Relaxed structures from a DFT study of F2 adsorbed on TiN(111), with a full layer of NH in the places of the next N

They can include metastable forms and reference structures, such as a clean host or a free molecule. Learned potentials proposed many of the starting structures, and made any amorphous part.

A slab (F2H12N48O12Ti48), relaxed in r2SCAN+rVV10 with the first 48 atoms held:
122
Lattice="10.3475 0 0 -5.1737 8.9612 0 0 0 27" pbc="T T F"
O 1.725 0 5
O 6.898 0 5
O -0.862 1.494 5
O 4.311 1.494 5
O 1.725 2.987 5
O 6.898 2.987 5
O -0.862 4.481 5
O 4.311 4.481 5
O -3.449 5.974 5
O 1.725 5.974 5
O -0.862 7.468 5
O 4.311 7.468 5
Ti 3.449 0 5.95
Ti 8.623 0 5.95
Ti 0.862 1.494 5.95
Ti 6.036 1.494 5.95
Ti -1.725 2.987 5.95
Ti 3.449 2.987 5.95
Ti 0.862 4.481 5.95
Ti 6.036 4.481 5.95
Ti -1.725 5.974 5.95
Ti 3.449 5.974 5.95
Ti -4.311 7.468 5.95
Ti 0.862 7.468 5.95
N 0 0 7.17
N 5.174 0 7.17
N 2.587 1.494 7.17
N 7.761 1.494 7.17
N 0 2.987 7.17
N 5.174 2.987 7.17
N -2.587 4.481 7.17
N 2.587 4.481 7.17
N 0 5.974 7.17
N 5.174 5.974 7.17
N -2.587 7.468 7.17
N 2.587 7.468 7.17
Ti 1.725 0 8.389
Ti 6.898 0 8.389
Ti -0.862 1.494 8.389
Ti 4.311 1.494 8.389
Ti 1.725 2.987 8.389
Ti 6.898 2.987 8.389
Ti -0.862 4.481 8.389
Ti 4.311 4.481 8.389
Ti -3.449 5.974 8.389
Ti 1.725 5.974 8.389
Ti -0.862 7.468 8.389
Ti 4.311 7.468 8.389
N 3.442 0.004 9.61
N 8.629 0.004 9.612
N 0.864 1.495 9.611
N 6.023 1.494 9.596
N -1.717 2.985 9.611
N 3.442 2.985 9.611
N 0.863 4.474 9.612
N 6.037 4.482 9.611
N -1.717 5.963 9.599
N 3.458 5.989 9.6
N -4.311 7.474 9.613
N 0.863 7.468 9.61
Ti 5.161 0.012 10.825
Ti 7.717 1.495 10.795
Ti 5.162 2.978 10.826
Ti -2.571 4.474 10.825
Ti 2.61 4.524 10.802
Ti -0.003 5.962 10.833
Ti 5.173 5.988 10.833
Ti -2.565 7.429 10.799
Ti 2.6 7.476 10.826
Ti 0.027 0.046 10.881
Ti 2.544 1.496 10.879
Ti 0.025 2.95 10.879
N 6.901 0.006 12.039
N 4.306 1.495 12.043
N 9.434 1.497 12.011
N 1.745 3.017 12.022
N 6.899 2.987 12.04
N 4.308 4.486 12.045
N -3.444 5.987 12.044
N 1.73 5.966 12.046
N -0.863 7.467 12.044
N -3.423 8.928 12.018
N -0.858 4.471 12.051
N 4.318 7.481 12.053
Ti 3.421 0.002 13.233
Ti 3.417 2.996 13.234
Ti 8.675 0.054 13.265
Ti 6.028 1.5 13.3
Ti -1.684 2.953 13.254
Ti 0.881 4.415 13.256
Ti 6.042 4.494 13.272
Ti -1.716 5.968 13.314
Ti 3.455 5.988 13.329
Ti 0.867 7.467 13.272
Ti -4.293 7.562 13.275
N 7.747 1.496 14.338
N 5.18 2.998 14.329
N 2.594 4.487 14.34
N 7.757 4.48 14.335
N 0.009 5.969 14.333
N 5.184 5.992 14.333
N -2.581 7.468 14.342
N 2.59 7.479 14.335
N 0.009 8.955 14.329
N 10.32 0.012 14.446
N 2.746 1.485 14.525
N -0.065 3.02 14.488
H 3.396 1.508 15.314
H 5.153 3.067 15.342
H -0.3 3.608 15.291
H 2.502 4.351 15.345
H 7.707 4.423 15.347
H 0.087 5.975 15.346
H 5.25 5.964 15.347
H 2.537 7.52 15.349
H 4.902 8.435 15.281
H -0.012 8.878 15.341
H 7.774 1.493 15.352
Ti 1.032 1.568 15.355
H -2.621 7.526 15.356
F 1.449 2.883 16.593
F 0.983 0.424 16.784

A slab (F2H12N48O12Ti48), relaxed in r2SCAN+rVV10 with the first 48 atoms held:
122
Lattice="10.3475 0 0 -5.1737 8.9612 0 0 0 27" pbc="T T F"
O 1.725 0 5
O 6.898 0 5
O -0.862 1.494 5
O 4.311 1.494 5
O 1.725 2.987 5
O 6.898 2.987 5
O -0.862 4.481 5
O 4.311 4.481 5
O -3.449 5.974 5
O 1.725 5.974 5
O -0.862 7.468 5
O 4.311 7.468 5
Ti 3.449 0 5.95
Ti 8.623 0 5.95
Ti 0.862 1.494 5.95
Ti 6.036 1.494 5.95
Ti -1.725 2.987 5.95
Ti 3.449 2.987 5.95
Ti 0.862 4.481 5.95
Ti 6.036 4.481 5.95
Ti -1.725 5.974 5.95
Ti 3.449 5.974 5.95
Ti -4.311 7.468 5.95
Ti 0.862 7.468 5.95
N 0 0 7.17
N 5.174 0 7.17
N 2.587 1.494 7.17
N 7.761 1.494 7.17
N 0 2.987 7.17
N 5.174 2.987 7.17
N -2.587 4.481 7.17
N 2.587 4.481 7.17
N 0 5.974 7.17
N 5.174 5.974 7.17
N -2.587 7.468 7.17
N 2.587 7.468 7.17
Ti 1.725 0 8.389
Ti 6.898 0 8.389
Ti -0.862 1.494 8.389
Ti 4.311 1.494 8.389
Ti 1.725 2.987 8.389
Ti 6.898 2.987 8.389
Ti -0.862 4.481 8.389
Ti 4.311 4.481 8.389
Ti -3.449 5.974 8.389
Ti 1.725 5.974 8.389
Ti -0.862 7.468 8.389
Ti 4.311 7.468 8.389
N 3.454 0.003 9.613
N 8.616 0.005 9.61
N 0.849 1.494 9.598
N 6.037 1.496 9.611
N 3.457 2.984 9.611
N 8.616 2.985 9.611
N 0.863 4.481 9.611
N 6.037 4.474 9.611
N -1.716 5.989 9.6
N 3.456 5.963 9.598
N -4.311 7.468 9.61
N 0.863 7.474 9.613
Ti 10.333 0.012 10.825
Ti 2.543 1.494 10.797
Ti -0.012 2.977 10.83
Ti -2.563 4.523 10.803
Ti 2.604 4.474 10.825
Ti 0.001 5.988 10.829
Ti 5.171 5.96 10.831
Ti 2.609 7.43 10.797
Ti -2.576 7.475 10.828
Ti 5.201 0.047 10.881
Ti 7.717 1.496 10.88
Ti 5.198 2.951 10.88
N 1.73 0.008 12.041
N 4.263 1.499 12.014
N 9.477 1.494 12.047
N 1.725 2.987 12.042
N 6.916 3.017 12.024
N -0.869 4.484 12.045
N 4.316 4.473 12.048
N -3.443 5.969 12.045
N 1.729 5.984 12.041
N 4.311 7.468 12.043
N 1.753 8.923 12.015
N -0.855 7.481 12.051
Ti 8.587 0.009 13.243
Ti 3.478 2.958 13.246
Ti 8.577 2.987 13.241
Ti 6.058 4.438 13.243
Ti 3.515 0.06 13.272
Ti 0.852 1.499 13.304
Ti 0.864 4.491 13.272
Ti -1.718 5.987 13.33
Ti 3.459 5.968 13.306
Ti -4.304 7.474 13.272
Ti 0.882 7.557 13.274
N 2.578 1.496 14.339
N 0 2.996 14.331
N -2.58 4.493 14.335
N 2.58 4.483 14.333
N 0.01 5.99 14.334
N 5.182 5.976 14.331
N -2.579 7.484 14.334
N 2.594 7.463 14.34
N -5.168 8.957 14.332
N 5.174 0.008 14.432
N 7.879 1.466 14.521
N 5.093 3.066 14.517
H 8.525 1.532 15.31
H -0.034 3.069 15.343
H 4.835 3.66 15.307
H 7.673 4.333 15.337
H 2.529 4.427 15.345
H 0.069 5.962 15.347
H 5.262 5.984 15.344
H -2.633 7.523 15.347
H -0.28 8.471 15.28
H 5.158 8.884 15.345
H 2.608 1.495 15.354
Ti 6.136 1.643 15.361
H 2.576 7.492 15.354
F 6.829 2.907 16.538
F 5.665 0.719 16.864

A slab (F2H12N48O12Ti48), relaxed in r2SCAN+rVV10 with the first 48 atoms held:
122
Lattice="10.3475 0 0 -5.1737 8.9612 0 0 0 27" pbc="T T F"
O 1.72 0 5
O 6.9 0 5
O -0.86 1.49 5
O 4.31 1.49 5
O 1.72 2.99 5
O 6.9 2.99 5
O -0.86 4.48 5
O 4.31 4.48 5
O 1.72 5.97 5
O 6.897 5.97 5
O -0.86 7.47 5
O 4.31 7.47 5
Ti 3.45 0 5.95
Ti 8.62 0 5.95
Ti 0.86 1.49 5.95
Ti 6.04 1.49 5.95
Ti -1.72 2.99 5.95
Ti 3.45 2.99 5.95
Ti 0.86 4.48 5.95
Ti 6.04 4.48 5.95
Ti -1.72 5.97 5.95
Ti 3.45 5.97 5.95
Ti -4.31 7.47 5.95
Ti 0.86 7.47 5.95
N 0 0 7.17
N 5.17 0 7.17
N 2.59 1.49 7.17
N 7.76 1.49 7.17
N 0 2.99 7.17
N 5.17 2.99 7.17
N 2.59 4.48 7.17
N 7.757 4.48 7.17
N 0 5.97 7.17
N 5.17 5.97 7.17
N -2.59 7.47 7.17
N 2.59 7.47 7.17
Ti 1.72 0 8.39
Ti 6.9 0 8.39
Ti -0.86 1.49 8.39
Ti 4.31 1.49 8.39
Ti 1.72 2.99 8.39
Ti 6.9 2.99 8.39
Ti -0.86 4.48 8.39
Ti 4.31 4.48 8.39
Ti 1.72 5.97 8.39
Ti 6.897 5.97 8.39
Ti -0.86 7.47 8.39
Ti 4.31 7.47 8.39
N 3.449 0 9.612
N 8.617 0.001 9.61
N 0.861 1.493 9.611
N 6.03 1.496 9.61
N -1.726 2.991 9.608
N 3.453 2.983 9.61
N 0.866 4.476 9.611
N 6.038 4.485 9.609
N -1.721 5.98 9.612
N 3.453 5.974 9.607
N -4.309 7.473 9.611
N 0.863 7.467 9.611
Ti 10.329 0.006 10.82
Ti 2.585 1.493 10.824
Ti 7.751 1.504 10.813
Ti -0.007 2.989 10.828
Ti 5.183 3.002 10.822
Ti -2.58 4.494 10.832
Ti 2.602 4.479 10.814
Ti 0.014 5.961 10.819
Ti 5.182 5.987 10.83
Ti -2.584 7.473 10.837
Ti 2.592 7.462 10.828
Ti 0.001 8.959 10.826
N 1.736 0.002 12.046
N 6.902 0.004 12.036
N -0.85 1.494 12.044
N 4.311 1.493 12.042
N 1.726 2.992 12.036
N 6.896 2.974 12.049
N -0.863 4.483 12.05
N 4.301 4.472 12.049
N 1.719 5.985 12.044
N -0.867 7.478 12.046
N 4.313 7.468 12.049
N -3.45 5.973 12.053
Ti 8.636 0.002 13.272
Ti 0.918 1.494 13.333
Ti 6.031 1.474 13.331
Ti -1.709 2.983 13.298
Ti 3.434 2.973 13.33
Ti 0.858 4.493 13.272
Ti 6.039 4.487 13.285
Ti -1.727 5.975 13.282
Ti 3.438 5.985 13.298
Ti -4.31 7.465 13.281
Ti 0.836 7.517 13.332
Ti 3.479 0.052 13.441
N 5.195 0.007 14.3
N 2.582 1.515 14.3
N 7.771 1.494 14.347
N -0.001 2.994 14.342
N 5.182 3.001 14.346
N -2.587 4.481 14.345
N 2.582 4.49 14.347
N -0.001 5.974 14.342
N 5.174 5.975 14.345
N 2.593 7.471 14.342
N -5.174 8.96 14.342
N -2.592 7.458 14.354
H 0.003 0.021 15.358
H 7.72 1.405 15.359
H 5.144 2.937 15.361
H 0.11 2.966 15.354
H 2.531 4.401 15.36
H 7.765 4.451 15.359
H 0.018 5.989 15.358
H 5.144 5.963 15.36
H -2.584 7.475 15.37
H 2.514 7.551 15.354
H 2.252 2.038 15.771
H 0.639 8.946 15.771
F 1.981 2.448 16.615
F 1.129 8.916 16.615

A slab (F2H12N48O12Ti48), relaxed in rev-vdW-DF2 with the first 48 atoms held:
122
Lattice="10.362 0 0 -5.181 8.9737 0 0 0 27.0378" pbc="T T F"
O 1.727 0 5.007
O 6.908 0 5.007
O -0.863 1.496 5.007
O 4.317 1.496 5.007
O 1.727 2.991 5.007
O 6.908 2.991 5.007
O -0.863 4.487 5.007
O 4.317 4.487 5.007
O -3.454 5.982 5.007
O 1.727 5.982 5.007
O -0.863 7.479 5.007
O 4.317 7.479 5.007
Ti 3.454 0 5.958
Ti 8.635 0 5.958
Ti 0.863 1.496 5.958
Ti 6.045 1.496 5.958
Ti -1.727 2.991 5.958
Ti 3.454 2.991 5.958
Ti 0.863 4.487 5.958
Ti 6.045 4.487 5.958
Ti -1.727 5.982 5.958
Ti 3.454 5.982 5.958
Ti -4.317 7.479 5.958
Ti 0.863 7.479 5.958
N 0 0 7.18
N 5.181 0 7.18
N 2.591 1.496 7.18
N 7.772 1.496 7.18
N 0 2.991 7.18
N 5.181 2.991 7.18
N -2.591 4.487 7.18
N 2.591 4.487 7.18
N 0 5.982 7.18
N 5.181 5.982 7.18
N -2.591 7.479 7.18
N 2.591 7.479 7.18
Ti 1.727 0 8.401
Ti 6.908 0 8.401
Ti -0.863 1.496 8.401
Ti 4.317 1.496 8.401
Ti 1.727 2.991 8.401
Ti 6.908 2.991 8.401
Ti -0.863 4.487 8.401
Ti 4.317 4.487 8.401
Ti -3.454 5.982 8.401
Ti 1.727 5.982 8.401
Ti -0.863 7.479 8.401
Ti 4.317 7.479 8.401
N 3.447 0.004 9.623
N 8.64 0.004 9.626
N 0.865 1.498 9.624
N 6.031 1.496 9.61
N -1.719 2.989 9.623
N 3.447 2.99 9.624
N 0.864 4.481 9.625
N 6.045 4.489 9.623
N -1.72 5.971 9.612
N 3.462 5.997 9.613
N -4.317 7.484 9.626
N 0.864 7.478 9.623
Ti 5.17 0.011 10.84
Ti 7.729 1.497 10.812
Ti 5.171 2.984 10.842
Ti -2.575 4.481 10.84
Ti 2.613 4.528 10.819
Ti -0.002 5.971 10.848
Ti 5.181 5.996 10.849
Ti -2.569 7.441 10.816
Ti 2.602 7.486 10.842
Ti 0.026 0.044 10.893
Ti 2.55 1.499 10.89
Ti 0.023 2.957 10.891
N 9.454 1.5 12.031
N 1.744 3.015 12.043
N -3.43 8.946 12.037
N 6.913 0.007 12.055
N 4.311 1.497 12.059
N 6.91 2.991 12.056
N -0.859 4.478 12.065
N 4.313 4.491 12.061
N -3.45 5.996 12.06
N 1.732 5.974 12.062
N -0.865 7.478 12.06
N 4.324 7.492 12.068
Ti 3.426 0.001 13.251
Ti 8.687 0.054 13.281
Ti 6.035 1.501 13.313
Ti -1.692 2.959 13.268
Ti 3.421 3 13.252
Ti 0.883 4.428 13.268
Ti 6.049 4.5 13.285
Ti -1.718 5.975 13.325
Ti 3.46 5.996 13.343
Ti 0.869 7.478 13.285
Ti -4.3 7.571 13.292
N 7.758 1.498 14.363
N 5.187 3.002 14.355
N 2.599 4.496 14.363
N 7.767 4.488 14.36
N 0.008 5.979 14.358
N 5.191 6 14.36
N -2.583 7.477 14.366
N 2.594 7.49 14.362
N 0.009 8.968 14.356
N 10.338 0.013 14.466
N -0.072 3.035 14.521
N 2.749 1.484 14.555
H 3.411 1.509 15.345
H -0.319 3.631 15.325
H 4.902 8.455 15.313
H 7.787 1.498 15.386
Ti 1.025 1.59 15.389
H 5.16 3.071 15.377
H 2.499 4.35 15.376
H 7.717 4.432 15.382
H 0.087 5.985 15.38
H 5.255 5.973 15.382
H -2.616 7.526 15.39
H 2.543 7.531 15.384
H -0.008 8.892 15.377
F 1.499 2.919 16.616
F 0.883 0.479 16.849

A slab (F2H12N48O12Ti48), relaxed in vdW-DF2 with the first 48 atoms held:
122
Lattice="10.6041 0 0 -5.3021 9.1834 0 0 0 27.6696" pbc="T T F"
O 1.768 0 5.124
O 7.069 0 5.124
O -0.883 1.531 5.124
O 4.418 1.531 5.124
O 1.768 3.061 5.124
O 7.069 3.061 5.124
O -0.883 4.592 5.124
O 4.418 4.592 5.124
O -3.535 6.122 5.124
O 1.768 6.122 5.124
O -0.883 7.653 5.124
O 4.418 7.653 5.124
Ti 3.534 0 6.098
Ti 8.837 0 6.098
Ti 0.883 1.531 6.098
Ti 6.186 1.531 6.098
Ti -1.768 3.061 6.098
Ti 3.534 3.061 6.098
Ti 0.883 4.592 6.098
Ti 6.186 4.592 6.098
Ti -1.768 6.122 6.098
Ti 3.534 6.122 6.098
Ti -4.418 7.653 6.098
Ti 0.883 7.653 6.098
N 0 0 7.348
N 5.302 0 7.348
N 2.651 1.531 7.348
N 7.953 1.531 7.348
N 0 3.061 7.348
N 5.302 3.061 7.348
N -2.651 4.592 7.348
N 2.651 4.592 7.348
N 0 6.122 7.348
N 5.302 6.122 7.348
N -2.651 7.653 7.348
N 2.651 7.653 7.348
Ti 1.768 0 8.597
Ti 7.069 0 8.597
Ti -0.883 1.531 8.597
Ti 4.418 1.531 8.597
Ti 1.768 3.061 8.597
Ti 7.069 3.061 8.597
Ti -0.883 4.592 8.597
Ti 4.418 4.592 8.597
Ti -3.535 6.122 8.597
Ti 1.768 6.122 8.597
Ti -0.883 7.653 8.597
Ti 4.418 7.653 8.597
N 3.527 0.002 9.846
N 8.842 0.005 9.848
N 0.885 1.532 9.847
N 6.171 1.531 9.832
N -1.761 3.058 9.847
N 3.527 3.061 9.847
N 0.884 4.587 9.849
N 6.187 4.593 9.848
N -1.759 6.109 9.836
N 3.543 6.138 9.836
N -4.417 7.658 9.849
N 0.884 7.653 9.848
Ti 5.285 0.016 11.092
Ti 7.898 1.532 11.061
Ti 5.285 3.048 11.09
Ti -2.631 4.581 11.093
Ti 2.679 4.648 11.068
Ti -0.003 6.106 11.103
Ti 5.3 6.14 11.104
Ti -2.625 7.602 11.066
Ti 2.67 7.666 11.093
Ti 0.033 0.055 11.161
Ti 2.594 1.533 11.158
Ti 0.032 3.014 11.159
N 7.068 0.006 12.329
N 4.412 1.532 12.337
N 9.658 1.533 12.302
N 1.795 3.102 12.312
N 7.067 3.058 12.33
N -0.877 4.579 12.347
N 4.416 4.597 12.338
N -3.526 6.131 12.337
N 1.776 6.116 12.338
N -0.885 7.65 12.338
N 4.425 7.669 12.348
N -3.505 9.144 12.311
Ti 3.5 0.001 13.552
Ti 8.899 0.056 13.588
Ti 6.181 1.536 13.644
Ti -1.706 3.016 13.586
Ti 3.5 3.069 13.552
Ti 0.901 4.504 13.587
Ti 6.193 4.604 13.599
Ti 0.888 7.65 13.599
Ti -4.4 7.753 13.593
Ti -1.761 6.115 13.667
Ti 3.54 6.137 13.674
N 7.939 1.532 14.677
N 5.314 3.071 14.665
N 2.659 4.598 14.68
N 7.952 4.59 14.673
N 0.008 6.114 14.67
N 5.31 6.136 14.671
N -2.645 7.651 14.681
N 2.652 7.659 14.674
N 0.012 9.177 14.665
N 10.562 0.005 14.815
N -0.052 3.07 14.828
N 2.807 1.53 14.883
H 5.018 8.642 15.648
H 3.458 1.533 15.676
H 7.968 1.53 15.696
Ti 1.074 1.552 15.747
H 5.282 3.134 15.683
H -0.292 3.629 15.653
H 2.599 4.502 15.695
H 7.905 4.529 15.69
H 0.084 6.117 15.688
H 5.385 6.124 15.688
H -2.694 7.726 15.697
H 2.602 7.715 15.691
H -0.019 9.109 15.683
F 1.217 0.281 17.12
F 1.33 2.861 17.073

A slab (F2H12N48O12Ti48), relaxed in RPBE with the first 48 atoms held:
122
Lattice="10.4686 0 0 -5.2343 9.066 0 0 0 27.3159" pbc="T T F"
O 1.745 0 5.059
O 6.979 0 5.059
O -0.872 1.512 5.059
O 4.361 1.512 5.059
O 1.745 3.022 5.059
O 6.979 3.022 5.059
O -0.872 4.533 5.059
O 4.361 4.533 5.059
O -3.489 6.044 5.059
O 1.745 6.044 5.059
O -0.872 7.555 5.059
O 4.361 7.555 5.059
Ti 3.489 0 6.02
Ti 8.724 0 6.02
Ti 0.872 1.512 6.02
Ti 6.107 1.512 6.02
Ti -1.745 3.022 6.02
Ti 3.489 3.022 6.02
Ti 0.872 4.533 6.02
Ti 6.107 4.533 6.02
Ti -1.745 6.044 6.02
Ti 3.489 6.044 6.02
Ti -4.361 7.555 6.02
Ti 0.872 7.555 6.02
N 0 0 7.254
N 5.234 0 7.254
N 2.617 1.512 7.254
N 7.852 1.512 7.254
N 0 3.022 7.254
N 5.234 3.022 7.254
N -2.617 4.533 7.254
N 2.617 4.533 7.254
N 0 6.044 7.254
N 5.234 6.044 7.254
N -2.617 7.555 7.254
N 2.617 7.555 7.254
Ti 1.745 0 8.487
Ti 6.979 0 8.487
Ti -0.872 1.512 8.487
Ti 4.361 1.512 8.487
Ti 1.745 3.022 8.487
Ti 6.979 3.022 8.487
Ti -0.872 4.533 8.487
Ti 4.361 4.533 8.487
Ti -3.489 6.044 8.487
Ti 1.745 6.044 8.487
Ti -0.872 7.555 8.487
Ti 4.361 7.555 8.487
N 3.482 0.004 9.722
N 8.729 0.004 9.724
N 0.875 1.513 9.725
N 6.093 1.512 9.708
N -1.737 3.019 9.722
N 3.483 3.021 9.723
N 0.874 4.528 9.724
N 6.108 4.534 9.722
N -1.737 6.032 9.71
N 3.498 6.059 9.712
N -4.361 7.561 9.725
N 0.872 7.555 9.722
Ti 7.806 1.512 10.923
Ti 2.642 4.578 10.931
Ti -2.595 7.515 10.927
Ti 0.028 0.047 11.009
Ti 5.221 0.013 10.952
Ti 2.574 1.515 11.009
Ti 0.026 2.985 11.008
Ti 5.222 3.012 10.955
Ti -2.599 4.525 10.952
Ti -0.003 6.031 10.961
Ti 5.235 6.059 10.96
Ti 2.63 7.565 10.954
N 6.983 0.007 12.177
N 4.353 1.513 12.185
N 9.548 1.515 12.154
N 6.981 3.022 12.179
N 1.765 3.05 12.166
N -0.866 4.522 12.19
N 4.358 4.537 12.184
N 1.75 6.037 12.184
N -3.484 6.056 12.181
N -0.874 7.557 12.183
N 4.371 7.572 12.191
N -3.463 9.034 12.161
Ti 3.46 0.001 13.389
Ti 8.782 0.057 13.42
Ti -1.704 2.987 13.408
Ti 3.455 3.032 13.39
Ti 0.894 4.472 13.405
Ti 6.113 4.546 13.422
Ti 0.878 7.556 13.423
Ti -4.344 7.654 13.431
Ti 6.098 1.517 13.453
Ti -1.735 6.035 13.465
Ti 3.497 6.061 13.48
N 7.838 1.513 14.503
N 5.244 3.033 14.494
N 2.628 4.546 14.501
N 7.847 4.537 14.5
N 0.007 6.043 14.497
N 5.243 6.059 14.498
N -2.609 7.552 14.505
N 2.62 7.564 14.5
N 0.012 9.061 14.496
N 10.445 0.011 14.619
N 2.766 1.499 14.718
N -0.069 3.06 14.678
H 3.435 1.518 15.498
H 7.864 1.512 15.523
H 5.221 3.098 15.514
H -0.326 3.654 15.476
H 2.548 4.43 15.514
H 7.798 4.484 15.519
H 0.079 6.049 15.516
H 5.304 6.035 15.518
H -2.637 7.594 15.525
H 2.571 7.604 15.52
H 4.948 8.546 15.46
H -0.003 8.989 15.514
Ti 1.035 1.609 15.576
F 1.485 2.93 16.832
F 0.868 0.477 17.037
